Relaxed structures: P63/mmc Zn(0001) on P-3m1 Sc2C(0001)

7 cells of Zn(0001) on 4 of Sc2C(0001), with [41-50] along [11-20]; the film is strained by −4.4% and −4.4% in the plane and +9.4% along its normal. The learned potential PET-MAD placed the film on the substrate, for up to three pairs of terminations. DFT then relaxed up to 6 Å on each side of the interface, with the rest of the substrate held and the rest of the film rigid, and the same atoms of each slab alone.

The interface (C12Sc24Zn35), relaxed in r2SCAN+rVV10:
71
Lattice="6.6444 0 0 -3.3222 5.7543 0 0 0 40.32" pbc="T T F"
Sc 1.676 0.951 6.974
Sc 4.998 0.951 6.974
Sc 0.015 3.829 6.974
Sc 3.337 3.829 6.974
C -1.648 2.87 8.139
C 1.674 2.87 8.139
C -3.309 5.747 8.139
C 0.013 5.747 8.139
Sc 0.016 1.912 9.407
Sc 3.338 1.912 9.407
Sc -1.645 4.789 9.407
Sc 1.677 4.789 9.407
Sc 1.661 0.959 12.429
Sc 4.983 0.959 12.429
Sc 0 3.836 12.429
Sc 3.322 3.836 12.429
C 0 0 13.664
C 3.322 0 13.664
C -1.661 2.877 13.664
C 1.661 2.877 13.664
Sc 0 1.918 14.898
Sc 3.322 1.918 14.898
Sc -1.661 4.795 14.898
Sc 1.661 4.795 14.898
Sc 4.934 0.954 18.043
Sc -0.033 3.813 18.045
Sc 1.636 0.962 18.051
Sc 3.278 3.809 18.051
C 3.276 5.738 19.24
C 3.282 0.001 19.263
C 1.626 2.856 19.324
C 4.944 2.852 19.275
Sc -1.701 4.783 20.405
Sc -0.047 1.874 20.478
Sc 1.607 4.798 20.459
Sc 3.307 1.919 20.584
Zn -1.202 3.073 22.811
Zn 5.025 0.63 22.867
Zn 3.518 4.655 22.884
Zn -0.62 5.56 22.889
Zn 1.19 3.785 23.127
Zn 0.793 1.346 23.256
Zn 3.174 2.228 23.723
Zn -1.727 4.39 25.215
Zn 0.66 5.287 25.332
Zn 6.354 0.306 25.442
Zn 0.2 2.799 25.565
Zn 2.069 1.075 25.924
Zn 2.563 3.647 25.919
Zn 4.515 1.95 25.979
Zn 4.968 0.563 28.303
Zn 0.696 1.385 28.303
Zn 3.069 2.207 28.303
Zn -1.202 3.029 28.303
Zn 1.171 3.851 28.303
Zn 3.544 4.673 28.303
Zn -0.728 5.495 28.303
Zn 6.396 0.287 30.884
Zn 2.125 1.109 30.884
Zn 4.498 1.931 30.884
Zn 0.227 2.753 30.884
Zn 2.6 3.575 30.884
Zn -1.672 4.397 30.884
Zn 0.701 5.219 30.884
Zn 4.969 0.563 33.466
Zn 0.698 1.385 33.466
Zn 3.071 2.208 33.466
Zn -1.201 3.029 33.466
Zn 1.172 3.852 33.466
Zn 3.545 4.674 33.466
Zn -0.726 5.496 33.466

The strained slab of P63/mmc Zn(0001) alone (Zn35), relaxed in r2SCAN+rVV10:
35
Lattice="6.6444 0 0 -3.3222 5.7543 0 0 0 24" pbc="T T F"
Zn 4.956 0.562 6.845
Zn 0.687 1.381 6.839
Zn 3.06 2.206 6.828
Zn -1.21 3.026 6.842
Zn 1.159 3.85 6.827
Zn 3.531 4.67 6.85
Zn -0.74 5.493 6.843
Zn 6.374 0.294 9.404
Zn 2.103 1.115 9.424
Zn 4.475 1.938 9.427
Zn 0.204 2.761 9.412
Zn 2.577 3.58 9.42
Zn -1.695 4.405 9.41
Zn 0.681 5.226 9.414
Zn 4.94 0.575 12.01
Zn 0.668 1.397 12.01
Zn 3.042 2.219 12.01
Zn -1.23 3.041 12.01
Zn 1.143 3.863 12.01
Zn 3.516 4.685 12.01
Zn -0.755 5.507 12.01
Zn 6.369 0.299 14.591
Zn 2.098 1.121 14.591
Zn 4.471 1.943 14.591
Zn 0.199 2.765 14.591
Zn 2.572 3.587 14.591
Zn -1.699 4.409 14.591
Zn 0.674 5.231 14.591
Zn 4.942 0.575 17.173
Zn 0.67 1.397 17.173
Zn 3.043 2.219 17.173
Zn -1.228 3.041 17.173
Zn 1.145 3.863 17.173
Zn 3.518 4.685 17.173
Zn -0.753 5.507 17.173
